Relaxed crystal structures

CuCdGaTe3 (Cm), relaxed in r2SCAN+rVV10:
{"group": "Cm", "cell": {"a": 14.459, "b": 4.347, "c": 6.201, "beta": 115.31}, "sites": [["Cu", "2a", 0, 0, 0], ["Cd", "2a", 0.3318, 0, 0.3155], ["Ga", "2a", 0.6596, 0, 0.6331], ["Te", "2a", 0.1506, 0, 0.8813], ["Te", "2a", 0.5039, 0, 0.2177], ["Te", "2a", 0.8354, 0, 0.6064]]}

CuHgGaTe3 (Cm), relaxed in r2SCAN+rVV10:
{"group": "Cm", "cell": {"a": 14.452, "b": 4.348, "c": 6.208, "beta": 115.41}, "sites": [["Cu", "2a", 0, 0, 0], ["Hg", "2a", 0.334, 0, 0.316], ["Ga", "2a", 0.6602, 0, 0.6359], ["Te", "2a", 0.1504, 0, 0.8826], ["Te", "2a", 0.505, 0, 0.2168], ["Te", "2a", 0.8359, 0, 0.6084]]}
